Relaxed point defects in MgAl2O4 (P4122)

Each is one defect in a periodic cell, named by the atoms that it adds and removes. Nearby atoms may have rearranged, and its site needn't be the most stable one. Unless it was free, the lattice is the bulk crystal's, which may come from another functional.

Al in place of one O atom (Al33Mg16O63, charge +5), loosely relaxed in r2SCAN:
112
Lattice="5.6933 5.6933 -8.006 5.6933 -5.6933 -8.006 -5.6933 5.6933 -8.006" pbc="T T T"
Mg 4.276 5.687 -22.007
Mg 5.649 4.283 -20.041
O 4.164 5.623 -19.951
O 7.159 2.91 -19.925
Al 4.246 7.122 -18.975
O 2.666 4.194 -18.227
Al 7.126 2.783 -18.104
O 5.76 1.551 -18.007
O 2.804 1.536 -17.881
O 8.474 1.517 -17.878
O 5.671 4.213 -17.854
O 2.812 7.16 -17.863
Al 3.922 4.249 -17.118
O 1.574 2.811 -16.111
O 7.16 2.982 -16.06
Al 5.909 4.296 -16.054
O 1.45 8.49 -16.096
O 1.433 0.033 -15.981
O 4.155 0.1 -16.044
O 9.875 0.084 -16.043
Al 2.726 1.268 -16.024
Al 8.55 1.331 -15.988
Mg 5.678 1.38 -15.987
O 1.591 5.724 -15.98
Mg -0.004 7.065 -15.997
Al 2.75 7.214 -15.991
O 7.18 0.098 -15.93
O 4.448 5.533 -15.938
O 4.455 3.059 -15.788
Al 1.452 4.238 -14.985
Al 1.398 9.929 -15
O 2.824 1.452 -14.141
O 8.603 1.552 -14.125
O 2.836 7.234 -14.116
Mg 4.276 -0.027 -14.012
O -0.081 1.515 -13.989
O 5.585 1.655 -13.959
O -0.025 4.174 -14.01
O -0.07 7.193 -13.979
Al -1.408 8.538 -14.003
O -0.094 9.871 -14.047
Al 4.063 2.692 -13.914
Al -1.345 2.822 -13.866
O 2.951 4.174 -13.888
Mg -1.337 5.729 -13.851
Mg 4.107 5.818 -13.909
Al 1.387 1.438 -12.993
Al 7.14 1.499 -13.032
Al 1.407 7.144 -12.997
Al 2.812 -1.404 -12.065
Mg 5.701 -1.417 -12.078
Al 8.496 -1.411 -12.09
O 1.472 -0.079 -12.073
O 7.177 -0.043 -12.139
O 4.19 2.909 -12.098
O -1.518 8.581 -12.092
O 7.176 -2.841 -11.974
O 4.153 -0.064 -11.958
O -1.487 2.879 -12.025
Al -2.85 4.282 -11.956
O 1.516 5.641 -12.027
O 4.189 5.606 -11.953
O 1.513 2.879 -11.891
O 7.17 2.909 -11.898
Mg 0.001 4.284 -11.94
Al 2.822 4.291 -11.946
O -1.509 5.627 -11.876
Mg 5.659 4.269 -11.819
Al 4.239 1.441 -10.987
Al 4.233 7.135 -11.003
Al -1.447 7.151 -10.98
Al 7.079 -2.878 -10.082
O 2.743 -1.499 -10.093
O 5.819 -1.502 -10.066
Mg 7.086 0.041 -10.095
Mg 1.424 0.07 -10.121
O -2.928 4.181 -10.07
O 2.789 4.184 -10.064
O 5.729 -4.16 -10.03
O 0.065 1.49 -10.003
O 5.731 1.483 -10.018
Al 1.39 2.857 -9.979
Al 7.077 2.852 -9.974
Mg 1.388 5.682 -9.974
O 2.795 1.489 -9.87
O 0.062 4.181 -9.909
O 5.74 4.174 -9.899
Al 4.34 -1.457 -9.255
Al 4.238 4.241 -8.961
Al -1.471 4.25 -8.997
O 1.5 2.776 -8.073
Mg 5.673 -4.266 -8.005
O 4.01 -0.12 -8.033
Mg -0.016 1.487 -7.982
Al 2.858 1.501 -7.99
O 4.041 -2.733 -7.943
O 1.454 -0.123 -7.911
O -1.543 2.775 -7.904
O 4.198 2.76 -7.902
Al 2.694 -1.415 -7.48
Al 1.434 4.25 -6.997
O 2.893 1.452 -6.123
O -0.093 4.175 -6.08
O -0.109 1.455 -5.966
Al -1.433 2.863 -6.004
O -2.819 4.193 -5.927
O 2.893 4.174 -5.94
O 3.043 -1.498 -5.804
Al 1.43 1.397 -5.034
O 1.454 -0.114 -4.068
O -1.542 2.895 -4.089
Mg 1.376 -0.008 -2.001

Al in place of one O atom (Al33Mg16O63, charge -1), loosely relaxed in r2SCAN:
112
Lattice="5.6933 5.6933 -8.006 5.6933 -5.6933 -8.006 -5.6933 5.6933 -8.006" pbc="T T T"
Al 2.833 4.262 -19.984
Mg 5.681 4.286 -20.013
O 4.152 5.609 -19.953
O 7.199 2.91 -19.93
Al 4.241 7.122 -19.017
O 5.757 1.525 -18.08
O 2.811 4.173 -18.086
O 2.771 1.42 -17.973
Al 7.101 2.87 -18.019
O 5.783 4.222 -18.017
O 8.488 1.525 -17.928
Al 1.413 2.874 -17.936
O 2.795 7.211 -17.923
Al 4.294 4.308 -17.026
Al 2.924 0.685 -16.303
O 9.892 0.078 -16.053
O 7.246 2.813 -16.127
O 4.162 5.802 -16.056
O 1.488 8.463 -16.106
O 7.232 0.068 -16.001
Mg 5.684 1.415 -16.042
Al 8.561 1.417 -16.024
O 1.421 3.029 -16.048
O 1.46 5.848 -15.985
Al 2.828 7.11 -16.001
Mg 0.096 1.407 -15.884
O 4.525 3.041 -15.9
Al 1.3 4.43 -14.97
Al 1.402 9.874 -14.985
Al 2.671 2.201 -14.668
O 8.591 1.512 -14.113
O 2.877 7.231 -14.096
Mg 9.91 -0.025 -14.016
Mg 4.262 0.127 -14.019
O 5.898 1.421 -13.975
O -0.16 4.227 -14.011
O 5.735 4.26 -13.964
Mg 4.247 5.678 -14.022
O -0.081 7.204 -13.959
O -0.101 9.864 -14.033
O 2.882 -1.471 -13.933
O -0.28 1.483 -13.864
Al 4.733 2.763 -13.94
O 2.735 4.314 -13.927
Al 1.441 7.147 -12.994
Al 7.274 1.421 -12.933
Al 1.276 1.464 -12.948
O 4.177 -2.765 -12.106
O -1.544 2.905 -12.066
O -1.523 8.583 -12.102
Al 2.832 -1.366 -12.016
Mg 5.684 -1.383 -12.007
O 1.466 -0.076 -12.006
O 7.229 -0.082 -11.996
O 4.173 -0.033 -11.975
O 4.272 2.986 -12.022
Mg -0.007 4.293 -12.009
Al 2.831 4.265 -12.031
Mg 5.684 4.343 -11.978
O -1.526 5.63 -11.962
O 1.487 5.654 -12.031
O 4.171 5.672 -11.968
O 7.188 -2.798 -11.883
O 7.202 2.904 -11.898
O 1.466 2.934 -11.828
Al 4.229 1.487 -11.029
Al -1.442 7.136 -11.023
O 2.811 -1.488 -10.105
O 5.741 1.507 -10.057
O -2.907 4.183 -10.11
O 2.803 4.209 -10.09
O 5.741 -4.141 -10.014
O 5.747 -1.481 -9.975
Mg 1.414 0.013 -10.009
Mg 7.095 0.005 -9.988
O 0.042 1.511 -10.034
Al 7.073 2.848 -10.002
Al 1.422 2.862 -9.999
O 0.099 4.151 -10.015
O 5.721 4.159 -9.996
Mg 1.411 5.698 -10.014
O 2.794 1.519 -9.901
Al -1.393 4.04 -9.122
Al 4.25 -1.445 -9.004
Al 4.24 4.269 -9.008
O -4.323 5.477 -8.164
O -1.28 5.491 -8.187
O 1.484 2.807 -8.091
O 1.506 0.075 -7.969
O 4.168 0.072 -8.037
Mg -0.005 1.398 -7.987
Al 2.832 1.421 -8.008
Mg 5.654 1.441 -8.023
O 4.2 -2.885 -7.905
O -1.512 2.746 -7.91
O 4.169 2.813 -7.904
Al 1.466 -1.443 -7.03
Al 1.41 4.28 -7.01
O 2.874 1.515 -6.096
Al 4.234 -2.838 -5.995
Mg 4.235 0.019 -5.987
O -0.081 1.521 -5.951
Al 4.26 2.848 -5.997
Al -1.415 2.875 -6.003
O -0.081 4.202 -6.031
O 2.875 -1.499 -5.901
O 2.857 4.18 -5.897
Al 1.424 1.473 -4.999
O 1.503 -0.044 -4.055
Al 2.835 -1.401 -3.998
Al -1.458 1.486 -2.997
Mg 1.265 0.003 -2.106

Al in place of one O atom (Al33Mg16O63, charge -3), loosely relaxed in r2SCAN:
112
Lattice="5.6933 5.6933 -8.006 5.6933 -5.6933 -8.006 -5.6933 5.6933 -8.006" pbc="T T T"
O 4.175 5.626 -19.98
O 7.173 2.904 -19.927
Mg 5.632 4.277 -19.949
Al 4.226 7.093 -18.97
O 2.655 4.17 -18.25
O 5.745 1.504 -18.063
Al 7.118 2.811 -18.057
O 8.516 1.451 -17.978
Al 1.427 8.536 -17.999
O 2.77 1.487 -17.915
O 5.834 4.176 -17.935
O 2.768 7.212 -17.916
Al 4.848 4.277 -16.367
O 7.354 2.669 -16.273
O 4.151 0.057 -16.064
O 9.896 0.061 -16.052
Al 8.574 1.356 -16.053
O 1.467 2.795 -16.141
O 4.086 5.875 -16.099
O 1.478 8.503 -16.1
O 7.214 0.037 -15.968
Al 2.824 1.423 -16.035
Mg 5.702 1.434 -15.966
O 1.478 5.769 -15.988
Mg 0.016 7.105 -16.025
Al 2.82 7.124 -16.036
O 1.483 0.066 -15.949
O 4.11 2.681 -15.929
Al 1.45 4.241 -15.067
Al 1.399 9.944 -15.004
O 2.821 1.49 -14.086
O 8.631 1.531 -14.15
Al 5.934 4.377 -14.146
O 2.794 7.263 -14.104
Mg 4.207 -0.006 -14.032
Mg 9.946 0.002 -13.987
O 5.518 1.377 -13.965
O -0.061 1.487 -13.979
Al -1.327 2.833 -13.978
O 0.015 4.16 -14.035
Mg -1.313 5.708 -13.987
O -0.064 7.225 -13.977
O -0.094 9.876 -14.039
O 2.843 -1.485 -13.92
Al 4.198 2.812 -13.936
O 2.753 4.187 -13.859
Mg 4.082 5.8 -13.925
Al 7.07 1.656 -13.131
Al 1.416 1.457 -12.985
Al 1.401 7.143 -12.985
O 7.178 0.021 -12.166
Mg 5.72 -1.405 -12.091
O 1.483 -0.072 -12.061
O -1.47 2.853 -12.056
O -1.513 8.577 -12.117
Al 2.838 -1.409 -12.016
Al 8.47 -1.419 -12.024
O 4.151 -0.077 -11.972
O 4.069 2.861 -12.002
Al -2.838 4.286 -11.999
Mg -0.019 4.273 -11.981
Al 2.792 4.274 -11.983
O 1.457 5.638 -12.026
O 1.448 2.886 -11.871
O -1.468 5.639 -11.929
O 4.076 5.646 -11.874
O 7.241 2.907 -11.813
Mg 5.602 4.295 -11.828
Al 4.254 1.415 -11.003
Al -1.487 7.164 -10.984
O 5.744 -4.186 -10.054
Al 7.126 -2.846 -10.116
O 2.842 -1.521 -10.137
O 5.747 -1.511 -10.06
Mg 1.448 0.018 -10.069
Mg 7.134 -0.015 -10.07
O -2.882 4.178 -10.053
O 2.754 4.193 -10.065
O 0.063 1.489 -10.022
O 5.756 1.506 -10.048
Al 1.38 2.836 -9.971
Mg 1.38 5.695 -9.994
O 2.827 1.551 -9.939
O 0.058 4.178 -9.936
O 5.745 4.18 -9.879
Mg -4.266 5.685 -9.95
Al 4.317 -1.44 -9.083
Al 4.21 4.245 -8.994
Al -1.453 4.251 -8.993
O 1.754 0.1 -8.181
O 4.272 0.038 -8.075
O 1.507 2.791 -8.084
Mg 5.696 -4.26 -8.028
Al 2.909 1.431 -8.041
O 4.214 -2.856 -7.946
Mg 0.043 1.303 -7.932
O -1.554 2.826 -7.922
O 4.201 2.799 -7.912
Al 2.012 -1.496 -7.301
Al 1.412 4.235 -6.98
O 2.922 1.461 -6.14
O -0.126 4.238 -6.096
O -0.188 1.676 -5.988
Al 4.242 2.831 -5.983
Al -1.459 2.909 -6.047
O 3.198 -1.493 -5.882
O 2.89 4.179 -5.932
Al 1.315 1.119 -5.165
O -1.549 2.921 -4.12
O 1.448 2.801 -4.031
O 1.597 -0.079 -3.852
Al -1.438 1.482 -3.019

Al in place of one O atom (Al33Mg16O63, charge +2, atomic moments summing to 0.5 μB), loosely relaxed in r2SCAN:
112
Lattice="5.6933 5.6933 -8.006 5.6933 -5.6933 -8.006 -5.6933 5.6933 -8.006" pbc="T T T"
Mg 4.284 5.692 -22.013
Mg 5.689 4.291 -20.02
O 4.179 5.635 -19.966
O 7.199 2.909 -19.92
Al 4.234 7.137 -18.99
O 5.749 1.523 -18.054
O 2.807 4.181 -18.119
Al 7.085 2.844 -18.049
O 5.77 4.198 -17.976
O 2.805 1.507 -17.886
O 8.485 1.519 -17.909
O 2.783 7.195 -17.906
Al 4.247 4.293 -17.056
O 9.871 0.072 -16.052
Mg 5.645 1.272 -16.102
O 1.534 2.792 -16.099
O 7.194 2.808 -16.116
O 1.488 8.482 -16.097
O 1.471 0.046 -15.974
O 4.138 0.053 -16.03
O 7.195 0.077 -15.95
Al 2.783 1.339 -16.011
Al 8.542 1.377 -16.009
O 4.17 5.746 -16.033
O 1.48 5.751 -15.978
Al 2.826 7.103 -15.996
O 4.335 2.882 -15.849
Al 1.408 4.255 -15.021
Al 1.432 9.926 -15.005
Al 5.977 3.468 -14.766
O 2.839 1.467 -14.1
O 8.607 1.527 -14.11
O 2.883 7.192 -14.094
Mg 4.274 -0.014 -14.001
O -0.072 1.511 -13.975
O 5.7 1.664 -14.027
O -0.041 4.181 -14.023
Mg 4.244 5.682 -13.986
O -0.051 7.217 -13.974
Al -1.402 8.549 -14.003
O -0.074 9.882 -14.05
Al -1.356 2.843 -13.945
O 2.776 4.206 -13.861
Mg -1.319 5.737 -13.896
Al 3.954 2.832 -13.836
Al 1.387 1.448 -12.967
Al 7.204 1.448 -12.98
Al 1.448 7.151 -12.998
O 7.203 -0.068 -12.069
O -1.503 2.884 -12.06
O -1.498 8.591 -12.104
Al 2.842 -1.403 -12.024
Mg 5.711 -1.426 -12.033
Al 8.546 -1.416 -12.021
O 1.509 -0.063 -12.048
O 4.194 -0.055 -11.97
O 4.1 2.876 -12.031
Al -2.845 4.296 -11.983
Mg -0.018 4.288 -11.963
Mg 5.647 4.263 -11.982
O 4.158 5.622 -11.95
O 1.477 5.658 -12.015
O 7.215 -2.82 -11.927
O 1.47 2.903 -11.887
O 7.182 2.901 -11.917
Al 2.789 4.332 -11.943
O -1.509 5.644 -11.907
Al 4.233 1.431 -10.971
Al 4.24 7.14 -11.009
Al -1.457 7.159 -10.997
O 2.8 -1.497 -10.078
O -2.923 4.185 -10.089
O 2.768 4.213 -10.07
O 5.747 -4.166 -10.04
Al 7.129 -2.86 -10.027
O 5.818 -1.51 -10.004
Mg 1.396 0.049 -10.049
Mg 7.125 0.006 -10.021
O 0.046 1.527 -10.041
O 5.74 1.48 -10.024
Al 7.084 2.845 -9.987
Al 1.374 2.867 -9.987
O 5.734 4.168 -9.959
Mg 1.403 5.704 -9.999
O 2.803 1.542 -9.906
O 0.044 4.209 -9.93
Al 4.333 -1.503 -9.125
Al -1.478 4.223 -9
Al 4.234 4.251 -9.001
O 1.537 0.21 -8.076
O 1.487 2.847 -8.091
Mg 5.679 -4.283 -8.007
O 4.021 -0.115 -7.993
Mg -0.018 1.417 -7.997
Mg 5.687 1.399 -7.998
Al 2.813 1.527 -8.021
O 4.128 -2.835 -7.91
O -1.524 2.79 -7.899
O 4.193 2.781 -7.912
Al 2.358 -1.171 -7.397
Al 1.441 4.26 -6.986
O 2.909 1.491 -6.111
O -0.08 1.495 -5.955
Al -1.417 2.838 -6
O -0.075 4.202 -6.049
O -2.806 4.188 -5.908
O 2.9 4.189 -5.914
O 3.086 -1.472 -5.83
Al 1.444 1.416 -5.021
O 1.487 -0.088 -4.051
O -1.51 2.905 -4.086
Mg 1.377 -0.011 -2.011

Al in place of one O atom (Al33Mg16O63, charge +4, atomic moments summing to 0.4 μB), loosely relaxed in r2SCAN:
112
Lattice="5.6933 5.6933 -8.006 5.6933 -5.6933 -8.006 -5.6933 5.6933 -8.006" pbc="T T T"
Mg 4.282 5.689 -22.008
Mg 5.665 4.285 -20.043
O 7.161 2.912 -19.906
O 4.173 5.616 -19.944
Al 4.244 7.126 -18.978
O 2.677 4.192 -18.223
Al 7.1 2.809 -18.06
O 5.752 1.544 -18.009
O 2.795 1.532 -17.892
O 8.465 1.526 -17.87
O 2.805 7.163 -17.874
O 5.714 4.207 -17.794
Al 3.998 4.245 -17.176
O 1.535 2.808 -16.121
O 1.464 8.486 -16.1
O 1.454 0.046 -15.978
O 4.149 0.088 -16.049
O 9.877 0.083 -16.049
Al 2.755 1.317 -16.019
Al 8.543 1.336 -15.988
Mg 5.667 1.367 -15.994
O 7.15 2.968 -16.048
O 4.363 5.576 -15.995
O 1.55 5.732 -15.985
Mg -0.001 7.076 -15.999
Al 2.771 7.169 -15.992
O 7.183 0.091 -15.934
O 4.351 2.982 -15.874
Al 5.843 4.286 -15.78
Al 1.449 4.239 -14.996
Al 1.41 9.931 -15.009
O 2.85 1.489 -14.132
O 8.609 1.546 -14.124
O 2.857 7.206 -14.109
O -0.088 9.873 -14.052
Mg 4.266 -0.011 -14.01
O -0.072 1.512 -13.983
O 5.586 1.608 -13.973
O -0.029 4.175 -14.014
O -0.061 7.2 -13.973
Al -1.404 8.537 -14.006
Al -1.341 2.824 -13.873
Al 4.128 2.764 -13.935
O 2.906 4.181 -13.887
Mg -1.331 5.73 -13.861
Mg 4.166 5.761 -13.916
Al 1.412 1.445 -12.994
Al 7.135 1.497 -13.042
Al 1.424 7.143 -12.99
Mg 5.7 -1.414 -12.081
Al 8.495 -1.411 -12.087
O 1.478 -0.073 -12.057
O 7.183 -0.043 -12.137
O 4.177 2.902 -12.091
O -1.512 8.586 -12.09
O 7.179 -2.835 -11.976
Al 2.816 -1.403 -12.05
O 4.155 -0.067 -11.953
O -1.484 2.88 -12.031
Al -2.848 4.285 -11.964
Al 2.823 4.29 -11.956
O 1.508 5.642 -12.02
O 1.506 2.882 -11.886
O 7.18 2.905 -11.907
Mg 0.004 4.282 -11.943
Mg 5.673 4.273 -11.915
O -1.501 5.626 -11.884
O 4.175 5.614 -11.939
Al 4.231 1.444 -10.992
Al -1.451 7.146 -10.982
Al 4.223 7.136 -10.998
Al 7.08 -2.877 -10.078
O 2.755 -1.498 -10.08
O 5.82 -1.5 -10.07
Mg 1.405 0.048 -10.078
Mg 7.089 0.038 -10.088
O -2.926 4.18 -10.077
O 2.783 4.183 -10.064
O 5.723 -4.158 -10.03
O 0.06 1.494 -10.006
O 5.727 1.484 -10.021
Al 1.39 2.852 -9.983
Al 7.076 2.851 -9.987
Mg 1.388 5.688 -9.98
O 2.79 1.485 -9.867
O 0.06 4.181 -9.909
O 5.739 4.173 -9.936
Al 4.348 -1.456 -9.244
Al -1.475 4.245 -8.996
Al 4.243 4.242 -8.982
O 1.497 2.777 -8.073
Mg 5.681 -4.27 -8.003
O 4.012 -0.119 -8.029
Mg -0.023 1.48 -7.989
Al 2.847 1.491 -7.988
O 4.042 -2.734 -7.938
O 1.449 -0.105 -7.922
O -1.544 2.773 -7.905
O 4.197 2.763 -7.907
Al 2.67 -1.412 -7.489
Al 1.429 4.248 -6.995
O 2.898 1.458 -6.12
O -0.098 4.179 -6.08
O -0.102 1.471 -5.971
Al -1.435 2.853 -6.003
O -2.823 4.189 -5.92
O 2.898 4.175 -5.94
O 3.048 -1.496 -5.813
Al 1.43 1.397 -5.034
O 1.478 -0.097 -4.055
O -1.543 2.896 -4.086
Mg 1.375 -0.008 -2.003

Al in place of one O atom (Al33Mg16O63, charge -2, atomic moments summing to 0.4 μB), loosely relaxed in r2SCAN:
112
Lattice="5.6933 5.6933 -8.006 5.6933 -5.6933 -8.006 -5.6933 5.6933 -8.006" pbc="T T T"
Mg 4.263 5.694 -21.996
Mg 5.655 4.28 -19.961
O 4.184 5.631 -19.976
O 7.19 2.905 -19.922
Al 4.233 7.108 -18.975
O 2.707 4.165 -18.199
O 5.751 1.512 -18.049
O 8.512 1.458 -17.968
Al 7.124 2.82 -18.046
O 5.83 4.179 -17.955
Mg 1.456 5.673 -18.045
O 2.763 1.469 -17.929
O 2.769 7.22 -17.924
Al 4.743 4.253 -16.467
O 7.361 2.7 -16.243
O 4.161 0.039 -16.054
O 9.888 0.058 -16.051
O 1.458 2.78 -16.133
O 4.082 5.882 -16.085
O 1.482 8.504 -16.11
O 1.479 0.047 -15.97
O 7.207 0.054 -15.959
Al 2.812 1.374 -16.039
Al 8.57 1.366 -16.045
Mg 5.698 1.45 -15.968
O 1.473 5.768 -15.982
Al 2.815 7.137 -16.034
O 4.07 2.646 -15.945
Al 1.423 4.235 -15.068
Al 1.418 9.938 -15.002
Al 5.867 4.295 -14.261
O 2.815 1.459 -14.085
O 8.616 1.525 -14.132
O 2.809 7.262 -14.101
Mg 4.248 -0.008 -14.026
O -0.065 1.486 -13.977
Al -1.332 2.834 -13.981
O -0.005 4.165 -14.034
Mg -1.315 5.714 -13.981
O -0.062 7.228 -13.978
Al -1.428 8.539 -13.989
O -0.079 9.879 -14.037
O 5.562 1.436 -13.949
Al 4.105 2.806 -13.948
O 2.721 4.171 -13.859
Mg 4.041 5.763 -13.937
Al 7.113 1.538 -13.069
Al 1.407 1.449 -12.978
Al 1.406 7.147 -12.983
Mg 5.721 -1.409 -12.059
O 1.496 -0.073 -12.054
O 7.197 -0.021 -12.123
O -1.484 2.862 -12.065
O -1.503 8.579 -12.11
Al 2.848 -1.408 -12.02
Al 8.517 -1.414 -11.99
O 4.171 -0.079 -11.972
O 4.059 2.857 -12.019
Mg -0.027 4.278 -11.981
Al 2.78 4.274 -11.975
O 1.454 5.643 -12.023
O 1.441 2.886 -11.872
O 7.219 2.899 -11.866
Mg 5.595 4.284 -11.881
O -1.487 5.647 -11.934
O 4.082 5.641 -11.899
Al 4.249 1.418 -11.005
Al -1.472 7.163 -10.975
O 5.746 -4.184 -10.063
Al 7.141 -2.841 -10.065
O 2.848 -1.512 -10.125
Mg 1.444 0.023 -10.06
O 5.758 1.5 -10.055
O -2.899 4.183 -10.084
O 2.753 4.199 -10.067
O 5.771 -1.511 -10.039
O 0.061 1.497 -10.025
Al 1.377 2.843 -9.976
Al 7.108 2.843 -10.014
Mg 1.377 5.698 -9.988
O 2.826 1.554 -9.935
O 0.051 4.181 -9.94
O 5.738 4.177 -9.919
Al 4.326 -1.449 -9.077
Al -1.462 4.243 -9.003
Al 4.216 4.249 -9.005
O 1.71 0.156 -8.152
O 4.239 0.031 -8.065
O 1.508 2.81 -8.084
Mg 5.691 -4.278 -8.029
Mg 0.027 1.331 -7.956
Mg 5.703 1.41 -8.022
Al 2.9 1.462 -8.042
O 4.219 -2.865 -7.938
O -1.532 2.818 -7.91
O 4.204 2.805 -7.911
Al 2.033 -1.425 -7.319
Al 1.431 4.249 -6.985
O 2.916 1.482 -6.124
O -0.093 4.205 -6.071
O -0.136 1.576 -5.962
Al -1.426 2.876 -6.03
O 3.177 -1.491 -5.893
O -2.824 4.2 -5.913
O 2.898 4.183 -5.917
Al 1.402 1.316 -5.068
O -1.524 2.911 -4.117
Al 2.841 -1.401 -4.021
O 1.478 2.834 -3.994
O 1.551 -0.063 -3.941
Al -1.444 1.469 -3.016
Mg 1.408 -0.009 -1.987
